Na2PbBr4 (Cmmm)

Na2PbBr4 was derived from Na2SnBr4 (Cmmm; itself a constructed crystal) by replacing Sn by Pb.

We optimised the atoms and lattice with plane-wave r2SCAN in our DFT code, keeping the symmetry. We then ran the hybrid HSE06 (VASP) on the result. For comparison we relaxed it with PBEsol (our DFT code) and the machine-learned potential MACE-MPA-0.

Computing times, on virtual CPUs of a shared AMD EPYC server
Method | k-points | One run
r2SCAN (our DFT code) | 4×4×6 | 49 s on 1 CPU
PBEsol (our DFT code) | 4×4×6 | 19 s on 1 CPU
MS2 (GPAW) | 4×4×6 | not given
MS1 (VASP) | 4×4×6 | not given
HSE06 (VASP) | 2×2×4 | not given
HISS+SOC (our DFT code) | 2×2×4 | 2.7 min on 2 CPUs
MACE-MPA-0 | n/a | under 1 s on 1 CPU
One run is the wall time to compute the 7-atom cell from scratch, at fixed geometry with those k-points, plus any analysis of its bands, orbitals and charges, which differs between methods.

Spin-orbit coupling is left out of the properties listed below, though the crystal holds Pb. The formation energy's elemental references include the Br2 molecule.

The crystal is orthorhombic (Cmmm). Its primitive cell in extended XYZ format, in Å:
7
Lattice="4.2068 -6.0795 0 4.2068 6.0795 0 0 0 4.3234" pbc="T T T"
Na 2.103 3.04 0
Na 2.103 -3.04 0
Br 2.081 0 0
Br 6.333 0 0
Br 4.207 -3.024 2.162
Br 4.207 3.024 2.162
Pb 4.207 0 2.162

Na has 6 Br at 3.02 to 3.04 Å; Pb has 6 Br at 3.02 to 3.03 Å.

At 0 K, r2SCAN finds no imaginary vibration at the zone centre.

Property | Method and value
Band gap (eV) | r2SCAN gives 3.66, HSE06 gives 4.11, PBEsol gives 3.11
Formation energy (eV/atom) | r2SCAN gives −1.582, PBEsol gives −1.395, MACE-MPA-0 gives −1.450
Volume per atom (Å³) | r2SCAN gives 31.59, PBEsol gives 31.00, MACE-MPA-0 gives 33.73
Mean static permittivity | r2SCAN gives 9.5, PBEsol gives 9.5
Bulk modulus (GPa) | PBEsol gives 13, MACE-MPA-0 gives 12
Harmonic-mean electron mass (m_e) | r2SCAN gives 0.568, PBEsol gives 0.526
Harmonic-mean hole mass (m_e) | r2SCAN gives 1.33, PBEsol gives 1.28

In r2SCAN the gap is indirect; the valence edge is mainly Br p; the conduction edge is mainly Pb p. LDA in the program GPAW disagrees on the volume per atom, giving 28.43 Å³.